Relaxed structures from a DFT study of these cases:
- the etch step (*N)2SiF2 + F2(g) → (*N)SiF3 + *NF (F2 breaking the Si-N back bond; once the site has reacted with 1 HF; the site also has a dative bond to *NH2) on β-Si3N4(0001) with 6.0 NH2 and 6.0 NH per nm²
- the etch step F2(g) → 2 F (near the surface, with no covalent bond to it), with none of the surface's bonds parted (the first reaction of F2 near the Si-N back bond of (*N)2SiF2; once the site has reacted with 1 HF; the site also has a dative bond to *NH2) on β-Si3N4(0001) with 6.0 NH2 and 6.0 NH per nm²

They can include metastable forms and reference structures, such as a clean host or a free molecule. Learned potentials proposed many of the starting structures, and made any amorphous part.

A slab (F4H44N68Si45), relaxed in r2SCAN+rVV10 with the first 60 atoms held:
161
Lattice="13.1581 0 0 -6.5791 11.3953 0 0 0 22.5" pbc="T T F"
H 10.907 0.976 6
H 6.859 1.361 6
H 1.971 1.461 6
H 4.328 4.775 6
H 0.28 5.159 6
H 8.55 5.26 6
H -2.251 8.573 6
H 6.859 8.958 6
H 1.971 9.058 6
H 4.546 1.866 6.36
H -0.657 2.727 6.36
H 9.269 3.005 6.359
H -2.033 5.664 6.36
H 5.922 6.525 6.36
H 2.689 6.803 6.359
H 4.546 9.463 6.36
H -0.657 10.323 6.36
H -3.89 10.602 6.359
N 8.772 0 7.197
Si 10.487 0.212 7.197
Si 7.731 1.379 7.197
Si 1.52 2.207 7.197
N -0.203 2.392 7.197
N 4.609 2.426 7.197
N 8.752 2.779 7.197
N 2.193 3.798 7.197
Si 3.908 4.011 7.197
Si 1.152 5.177 7.197
Si 8.099 6.006 7.197
N -1.97 6.225 7.197
N 6.376 6.191 7.197
N 2.173 6.577 7.197
N -4.386 7.597 7.197
Si -2.672 7.809 7.197
Si 7.731 8.975 7.197
Si 1.52 9.804 7.197
N -0.203 9.989 7.197
N 4.609 10.023 7.197
N -4.406 10.375 7.197
N 4.386 0 8.649
N 10.985 1.02 8.649
N 1.97 1.372 8.649
N 6.783 1.406 8.649
Si 5.059 1.591 8.649
Si -1.152 2.42 8.649
Si 9.251 3.586 8.649
N -2.193 3.799 8.649
N 4.406 4.818 8.649
N 0.203 5.205 8.649
N 8.549 5.171 8.649
Si -1.52 5.389 8.649
Si 5.427 6.218 8.649
Si 2.672 7.384 8.649
N 4.386 7.597 8.649
N -2.173 8.617 8.649
N 1.97 8.969 8.649
N 6.782 9.003 8.649
Si 5.059 9.188 8.649
Si -1.152 10.017 8.649
Si -3.908 11.183 8.649
N 8.785 0.004 10.137
Si 10.506 0.208 10.117
Si 7.744 1.389 10.099
Si 1.497 2.227 10.089
N -0.218 2.445 10.111
N 4.6 2.413 10.085
N 8.763 2.789 10.093
Si 3.914 4.007 10.111
Si 1.151 5.188 10.114
Si 8.07 5.997 10.103
N -1.958 6.229 10.079
N 6.343 6.161 10.105
N 2.178 6.586 10.09
N 8.765 7.578 10.113
Si -2.679 7.805 10.097
Si 7.736 8.963 10.097
Si 1.515 9.806 10.102
N -0.209 9.989 10.088
N 4.627 10.017 10.098
N -4.359 10.334 10.084
N 2.195 3.788 10.156
Si 5.091 1.604 11.54
Si 9.233 3.615 11.549
Si -1.514 5.419 11.538
Si 2.677 7.4 11.547
N -2.199 8.626 11.544
N 6.799 8.975 11.546
Si 5.09 9.169 11.549
Si -1.153 9.998 11.547
N 4.418 0.016 11.608
F 0.511 0.521 11.643
N 10.995 1.027 11.59
N 1.824 1.246 11.56
N 6.805 1.433 11.551
Si -1.181 2.452 11.558
N -2.212 3.831 11.61
N 4.35 4.793 11.584
N 0.208 5.217 11.566
N 8.513 5.174 11.554
Si 5.395 6.178 11.576
N 4.391 7.591 11.638
N 1.957 8.973 11.553
Si -3.837 11.094 11.554
N 4.5 2.446 12.882
N 8.748 2.73 12.929
N -2.042 6.287 12.894
N 2.205 6.515 12.919
N -0.154 10.011 12.928
N 4.572 10.04 12.924
Si 10.466 0.196 13.033
Si 7.72 1.37 13.023
Si 3.785 3.989 13.048
Si 8.106 6.008 13.02
N 6.407 6.184 12.953
Si -2.706 7.851 13.033
Si 7.727 8.959 13.017
Si 1.538 9.799 13.021
N -4.325 10.27 12.957
Si 1.124 5.211 13.056
N 8.753 7.595 13.14
N 8.762 0.004 13.175
N -0.355 2.658 13.154
N 2.069 3.785 13.318
H -0.592 3.616 13.448
H 4.161 1.805 13.589
H -2.348 5.663 13.636
H 2.947 6.48 13.617
H 4.196 9.404 13.627
H -0.517 10.651 13.632
H 9.335 2.944 13.726
H 6.056 6.837 13.652
H -4.456 10.923 13.724
H -1.011 2.117 13.762
Si 1.325 2.369 14.082
F 0.767 0.808 14.201
N 6.712 1.322 14.416
N 4.297 4.877 14.438
N 8.668 5.192 14.441
N 0.078 5.326 14.408
N 6.746 8.931 14.431
N 2.1 8.974 14.424
N 11.011 0.961 14.491
H -0.524 6.125 14.524
N -2.172 8.497 14.531
H 6.027 2.048 14.565
H 5.284 5.049 14.559
H 1.798 8.024 14.583
H -1.186 8.722 14.564
H 6.121 9.708 14.58
F 2.75 1.801 14.72
H 8.163 4.37 14.739
H 11.857 0.617 14.927
H -2.693 9.295 14.871
H 10.324 1.201 15.189
H 8.828 5.812 15.224
H 7.127 1.006 15.28
H 3.856 4.584 15.299
H 0.366 4.904 15.276
H 7.261 8.716 15.274
H 2.097 9.514 15.278
F 0.706 2.903 15.487

A slab (F4H44N68Si45), relaxed in r2SCAN+rVV10 with the first 60 atoms held:
161
Lattice="13.1581 0 0 -6.5791 11.3953 0 0 0 22.5" pbc="T T F"
H 10.907 0.976 6
H 6.859 1.361 6
H 1.971 1.461 6
H 4.328 4.775 6
H 0.28 5.159 6
H 8.55 5.26 6
H -2.251 8.573 6
H 6.859 8.958 6
H 1.971 9.058 6
H 4.546 1.866 6.36
H -0.657 2.727 6.36
H 9.269 3.005 6.359
H -2.033 5.664 6.36
H 5.922 6.525 6.36
H 2.689 6.803 6.359
H 4.546 9.463 6.36
H -0.657 10.323 6.36
H -3.89 10.602 6.359
N 8.772 0 7.197
Si 10.487 0.212 7.197
Si 7.731 1.379 7.197
Si 1.52 2.207 7.197
N -0.203 2.392 7.197
N 4.609 2.426 7.197
N 8.752 2.779 7.197
N 2.193 3.798 7.197
Si 3.908 4.011 7.197
Si 1.152 5.177 7.197
Si 8.099 6.006 7.197
N -1.97 6.225 7.197
N 6.376 6.191 7.197
N 2.173 6.577 7.197
N -4.386 7.597 7.197
Si -2.672 7.809 7.197
Si 7.731 8.975 7.197
Si 1.52 9.804 7.197
N -0.203 9.989 7.197
N 4.609 10.023 7.197
N -4.406 10.375 7.197
N 4.386 0 8.649
N 10.985 1.02 8.649
N 1.97 1.372 8.649
N 6.783 1.406 8.649
Si 5.059 1.591 8.649
Si -1.152 2.42 8.649
Si 9.251 3.586 8.649
N -2.193 3.799 8.649
N 4.406 4.818 8.649
N 0.203 5.205 8.649
N 8.549 5.171 8.649
Si -1.52 5.389 8.649
Si 5.427 6.218 8.649
Si 2.672 7.384 8.649
N 4.386 7.597 8.649
N -2.173 8.617 8.649
N 1.97 8.969 8.649
N 6.782 9.003 8.649
Si 5.059 9.188 8.649
Si -1.152 10.017 8.649
Si -3.908 11.183 8.649
N 8.784 0.004 10.137
Si 10.506 0.208 10.117
Si 7.744 1.389 10.099
Si 1.497 2.227 10.089
N -0.218 2.445 10.111
N 4.6 2.413 10.085
N 8.763 2.789 10.093
Si 3.914 4.007 10.111
Si 1.151 5.188 10.114
Si 8.07 5.996 10.103
N -1.958 6.229 10.079
N 6.343 6.161 10.105
N 2.178 6.586 10.09
N 8.765 7.578 10.113
Si -2.679 7.805 10.096
Si 7.736 8.963 10.097
Si 1.515 9.807 10.102
N -0.209 9.989 10.089
N 4.627 10.018 10.098
N -4.359 10.334 10.084
N 2.196 3.788 10.157
Si 5.09 1.604 11.54
Si 9.233 3.615 11.549
Si -1.513 5.419 11.538
Si 2.677 7.401 11.547
N -2.199 8.625 11.544
N 6.799 8.975 11.546
Si 5.09 9.17 11.549
Si -1.153 9.998 11.547
N 4.418 0.016 11.608
F 0.511 0.522 11.644
N 10.995 1.028 11.59
N 1.825 1.245 11.56
N 6.805 1.433 11.551
Si -1.18 2.452 11.559
N -2.211 3.831 11.61
N 4.35 4.793 11.584
N 0.208 5.217 11.566
N 8.513 5.174 11.554
Si 5.395 6.178 11.575
N 4.391 7.591 11.639
N 1.957 8.973 11.553
Si -3.837 11.094 11.553
N 4.498 2.446 12.882
N 8.748 2.731 12.929
N -2.042 6.286 12.894
N 2.205 6.516 12.919
N -0.154 10.011 12.928
N 4.572 10.04 12.925
Si 10.465 0.196 13.033
Si 7.72 1.371 13.023
Si 3.785 3.99 13.048
Si 8.106 6.008 13.02
N 6.407 6.184 12.953
Si -2.706 7.851 13.033
Si 7.727 8.959 13.017
Si 1.538 9.8 13.021
N -4.325 10.27 12.957
Si 1.123 5.212 13.056
N 8.754 7.595 13.141
N 8.761 0.005 13.175
N -0.355 2.658 13.155
N 2.068 3.787 13.319
H -0.595 3.614 13.451
H 4.159 1.804 13.589
H -2.342 5.663 13.638
H 2.948 6.479 13.616
H 4.194 9.405 13.626
H -0.517 10.651 13.632
H 9.32 2.96 13.731
H 6.058 6.84 13.651
H -4.455 10.923 13.724
H -1.01 2.113 13.762
Si 1.327 2.373 14.087
F 0.774 0.811 14.203
N 6.713 1.325 14.417
N 4.298 4.877 14.437
N 8.666 5.191 14.442
N 0.078 5.329 14.409
N 6.746 8.931 14.43
N 2.101 8.974 14.423
N 11.013 0.96 14.492
H -0.522 6.13 14.525
N -2.172 8.497 14.531
H 6.025 2.049 14.564
H 5.285 5.054 14.556
H 1.799 8.023 14.579
H -1.187 8.725 14.565
H 6.117 9.705 14.577
F 2.752 1.812 14.73
H 8.15 4.378 14.745
H 11.854 0.61 14.932
H -2.695 9.291 14.874
H 10.326 1.214 15.185
H 8.831 5.814 15.221
H 7.126 1.01 15.281
H 3.861 4.584 15.3
H 0.368 4.908 15.277
H 7.26 8.719 15.275
H 2.094 9.512 15.278
F 0.702 2.906 15.49

A slab (F4H44N68Si45), relaxed in r2SCAN+rVV10 with the first 60 atoms held:
161
Lattice="13.1581 0 0 -6.5791 11.3953 0 0 0 22.5" pbc="T T F"
H 10.907 0.976 6
H 6.859 1.361 6
H 1.971 1.461 6
H 4.328 4.775 6
H 0.28 5.159 6
H 8.55 5.26 6
H -2.251 8.573 6
H 6.859 8.958 6
H 1.971 9.058 6
H 4.546 1.866 6.36
H -0.657 2.727 6.36
H 9.269 3.005 6.359
H -2.033 5.664 6.36
H 5.922 6.525 6.36
H 2.689 6.803 6.359
H 4.546 9.463 6.36
H -0.657 10.323 6.36
H -3.89 10.602 6.359
N 8.772 0 7.197
Si 10.487 0.212 7.197
Si 7.731 1.379 7.197
Si 1.52 2.207 7.197
N -0.203 2.392 7.197
N 4.609 2.426 7.197
N 8.752 2.779 7.197
N 2.193 3.798 7.197
Si 3.908 4.011 7.197
Si 1.152 5.177 7.197
Si 8.099 6.006 7.197
N -1.97 6.225 7.197
N 6.376 6.191 7.197
N 2.173 6.577 7.197
N -4.386 7.597 7.197
Si -2.672 7.809 7.197
Si 7.731 8.975 7.197
Si 1.52 9.804 7.197
N -0.203 9.989 7.197
N 4.609 10.023 7.197
N -4.406 10.375 7.197
N 4.386 0 8.649
N 10.985 1.02 8.649
N 1.97 1.372 8.649
N 6.783 1.406 8.649
Si 5.059 1.591 8.649
Si -1.152 2.42 8.649
Si 9.251 3.586 8.649
N -2.193 3.799 8.649
N 4.406 4.818 8.649
N 0.203 5.205 8.649
N 8.549 5.171 8.649
Si -1.52 5.389 8.649
Si 5.427 6.218 8.649
Si 2.672 7.384 8.649
N 4.386 7.597 8.649
N -2.173 8.617 8.649
N 1.97 8.969 8.649
N 6.782 9.003 8.649
Si 5.059 9.188 8.649
Si -1.152 10.017 8.649
Si -3.908 11.183 8.649
N 8.759 0.02 10.116
Si 10.478 0.217 10.104
Si 7.729 1.411 10.107
N -0.222 2.399 10.113
N 4.608 2.418 10.088
N 8.758 2.81 10.103
Si 3.904 4.001 10.109
Si 1.16 5.188 10.118
Si 8.085 5.991 10.101
N -1.952 6.213 10.099
N 6.361 6.175 10.09
N 2.177 6.596 10.098
N 8.777 7.571 10.119
Si -2.67 7.797 10.095
Si 7.735 8.944 10.089
Si 1.51 9.826 10.088
N -0.212 9.984 10.084
N 4.622 10.032 10.092
N -4.346 10.301 10.054
Si 1.515 2.164 10.159
N 2.183 3.787 10.196
Si -3.829 11.162 11.445
N 1.958 1.257 11.527
Si -1.186 2.401 11.544
Si 5.417 6.233 11.548
Si 2.673 7.456 11.531
N -2.187 8.624 11.544
N 6.785 8.927 11.528
N 1.953 9.014 11.539
Si -1.135 9.994 11.547
N 10.882 1.072 11.557
N 6.776 1.463 11.558
Si 5.053 1.608 11.56
Si 9.25 3.606 11.573
N 4.39 4.831 11.558
N 8.553 5.186 11.56
N 0.223 5.254 11.592
Si -1.507 5.404 11.57
N 4.387 7.616 11.626
Si 5.072 9.207 11.557
N -2.149 11.385 11.635
N -2.175 3.808 11.692
F 6.508 11.393 12.164
H 0.733 3.055 12.844
N -0.023 2.348 12.932
N 4.484 2.465 12.923
N 6.436 6.229 12.918
N -2.027 6.287 12.933
N -0.163 9.987 12.942
N 4.478 10.042 12.927
N -4.504 10.455 12.932
Si 10.427 0.238 13.016
Si 7.687 1.393 13.029
N 8.724 2.758 12.963
Si 3.941 4.072 13.038
Si 8.129 6.044 13.006
N 2.155 6.684 12.952
Si -2.68 7.861 13.016
Si 7.68 8.961 12.997
Si 1.532 9.822 13.021
Si 1.051 0.787 13.081
Si 1.083 5.388 13.088
N 8.725 0.03 13.17
N -4.381 7.65 13.155
N 2.178 4.017 13.333
H 3.874 1.863 13.477
H 9.482 2.728 13.641
H -2.425 5.659 13.631
H 2.921 6.604 13.62
H 6.083 6.881 13.619
H 4.03 9.407 13.586
H -3.772 10.419 13.646
H -0.505 10.677 13.611
H -0.525 2.585 13.787
F 2.268 1.335 14.059
N 10.873 1.165 14.413
N 6.658 1.301 14.405
N 4.443 4.956 14.428
N 8.692 5.237 14.428
N -2.279 8.782 14.415
N 6.684 8.864 14.393
F 0.275 0.303 14.491
H 5.907 1.97 14.497
H 5.434 5.105 14.541
N 0.095 5.3 14.473
N 2.094 9.046 14.459
H 6.06 9.648 14.528
H 8.36 4.294 14.574
H -0.618 5.996 14.608
H -1.313 9.006 14.597
H 1.764 8.12 14.68
H 11.783 0.947 14.806
F 2.111 3.689 14.775
H 10.175 1.126 15.143
H 7.218 8.711 15.239
H 7.092 1.079 15.288
H 4.01 4.653 15.289
H 0.519 4.978 15.328
H 8.625 5.784 15.275
H -2.776 8.532 15.257
H 2.104 9.644 15.273
